Relaxed surfaces of RhPtMg4 (P4/mmm)

Miller indices refer to the conventional cell with roughly a = 3.2 Å, c = 10.0 Å. A slab's termination, or an adsorbate's site, needn't be the most stable one. Unless it was free, the lattice is the bulk crystal's, which may come from another functional.

A (001) slab (4 Mg, 1 Pt and 1 Rh atoms), relaxed in RPBE with the first 3 atoms held:
6
Lattice="3.2753 0 0 0 3.2753 0 0 0 22.3545" pbc="T T F"
Mg 0 0 5.938
Pt 1.638 1.638 7.389
Mg 0 0 8.912
Mg 1.638 1.638 11.006
Rh 0 0 12.436
Mg 1.638 1.638 13.873

A (001) slab with H added as an adsorbate (1 H, 16 Mg, 4 Pt and 4 Rh atoms), relaxed in RPBE with the first 12 atoms held:
25
Lattice="6.5507 0 0 0 6.5507 0 0 0 22.3545" pbc="T T F"
Mg 0 0 5.938
Mg 3.275 0 5.938
Mg 0 3.275 5.938
Mg 3.275 3.275 5.938
Pt 1.638 1.638 7.389
Pt 4.913 1.638 7.389
Pt 1.638 4.913 7.389
Pt 4.913 4.913 7.389
Mg 0 0 8.912
Mg 3.275 0 8.912
Mg 0 3.275 8.912
Mg 3.275 3.275 8.912
Mg 1.628 1.628 10.975
Mg 4.922 1.628 10.975
Mg 1.628 4.923 10.975
Mg 4.923 4.923 10.975
Rh 3.275 0 12.41
Rh 0 3.276 12.41
Rh 3.275 3.276 12.402
Rh 0 0.001 12.559
Mg 1.675 1.674 13.858
Mg 4.876 1.674 13.858
Mg 1.674 4.876 13.858
Mg 4.877 4.876 13.858
H 0 0.006 14.239

A (001) slab with H added as an adsorbate (1 H, 16 Mg, 4 Pt and 4 Rh atoms), relaxed in RPBE with the first 12 atoms held:
25
Lattice="6.5507 0 0 0 6.5507 0 0 0 22.3545" pbc="T T F"
Mg 1.638 1.638 5.938
Mg 4.913 1.638 5.938
Mg 1.638 4.913 5.938
Mg 4.913 4.913 5.938
Rh 0 0 7.373
Rh 3.275 0 7.373
Rh 0 3.275 7.373
Rh 3.275 3.275 7.373
Mg 1.638 1.638 8.805
Mg 4.913 1.638 8.805
Mg 1.638 4.913 8.805
Mg 4.913 4.913 8.805
Mg 0.021 0.021 10.858
Mg 3.254 0.021 10.858
Mg 0.021 3.254 10.858
Mg 3.254 3.254 10.858
Pt 4.913 4.913 12.302
Pt 4.913 1.638 12.353
Pt 1.638 4.913 12.353
Pt 1.638 1.638 12.524
Mg 3.327 3.327 13.817
Mg 6.499 3.327 13.817
Mg 3.327 6.499 13.817
Mg 6.499 6.499 13.817
H 1.638 1.638 14.233

A (001) slab with CO added as an adsorbate (1 C, 16 Mg, 1 O, 4 Pt and 4 Rh atoms), relaxed in RPBE with the first 12 atoms held:
26
Lattice="6.5507 0 0 0 6.5507 0 0 0 22.3545" pbc="T T F"
Mg 0 0 5.938
Mg 3.275 0 5.938
Mg 0 3.275 5.938
Mg 3.275 3.275 5.938
Pt 1.638 1.638 7.389
Pt 4.913 1.638 7.389
Pt 1.638 4.913 7.389
Pt 4.913 4.913 7.389
Mg 0 0 8.912
Mg 3.275 0 8.912
Mg 0 3.275 8.912
Mg 3.275 3.275 8.912
Mg 1.606 1.607 11.007
Mg 4.944 1.607 11.007
Mg 1.606 4.945 11.006
Mg 4.944 4.945 11.007
Rh 3.275 0.001 12.41
Rh 0 3.276 12.41
Rh 3.275 3.276 12.358
Rh 0 0.001 12.983
Mg 1.753 1.754 13.887
Mg 4.797 1.754 13.887
Mg 1.753 4.798 13.887
Mg 4.797 4.798 13.887
C 0 0.001 14.846
O 6.55 0.002 16.044

A (001) slab with CO added as an adsorbate (1 C, 16 Mg, 1 O, 4 Pt and 4 Rh atoms), relaxed in RPBE with the first 12 atoms held:
26
Lattice="6.5507 0 0 0 6.5507 0 0 0 22.3545" pbc="T T F"
Mg 1.638 1.638 5.938
Mg 4.913 1.638 5.938
Mg 1.638 4.913 5.938
Mg 4.913 4.913 5.938
Rh 0 0 7.373
Rh 3.275 0 7.373
Rh 0 3.275 7.373
Rh 3.275 3.275 7.373
Mg 1.638 1.638 8.805
Mg 4.913 1.638 8.805
Mg 1.638 4.913 8.805
Mg 4.913 4.913 8.805
Mg 0 0.001 10.915
Mg 3.275 0.001 10.892
Mg 0 3.276 10.892
Mg 3.275 3.276 10.907
Pt 1.629 1.629 12.402
Pt 4.921 1.629 12.401
Pt 1.629 4.922 12.4
Pt 4.922 4.922 12.401
Mg 3.275 3.276 13.841
Mg 0 0.001 13.925
Mg 3.275 0 13.855
Mg 0 3.276 13.854
C 6.549 6.543 16.188
O 6.545 6.544 17.342

A (001) slab (16 Mg, 4 Pt and 4 Rh atoms), relaxed in RPBE with the first 12 atoms held:
24
Lattice="6.5507 0 0 0 6.5507 0 0 0 22.3545" pbc="T T F"
Mg 0 0 5.938
Mg 3.275 0 5.938
Mg 0 3.275 5.938
Mg 3.275 3.275 5.938
Pt 1.638 1.638 7.389
Pt 4.913 1.638 7.389
Pt 1.638 4.913 7.389
Pt 4.913 4.913 7.389
Mg 0 0 8.912
Mg 3.275 0 8.912
Mg 0 3.275 8.912
Mg 3.275 3.275 8.912
Mg 1.639 1.639 11
Mg 4.912 1.639 11
Mg 1.639 4.912 11
Mg 4.912 4.912 11
Rh 0 0 12.448
Rh 3.275 0 12.456
Rh 0 3.275 12.456
Rh 3.275 3.275 12.457
Mg 1.636 1.636 13.887
Mg 4.914 1.636 13.887
Mg 1.636 4.915 13.887
Mg 4.914 4.915 13.887
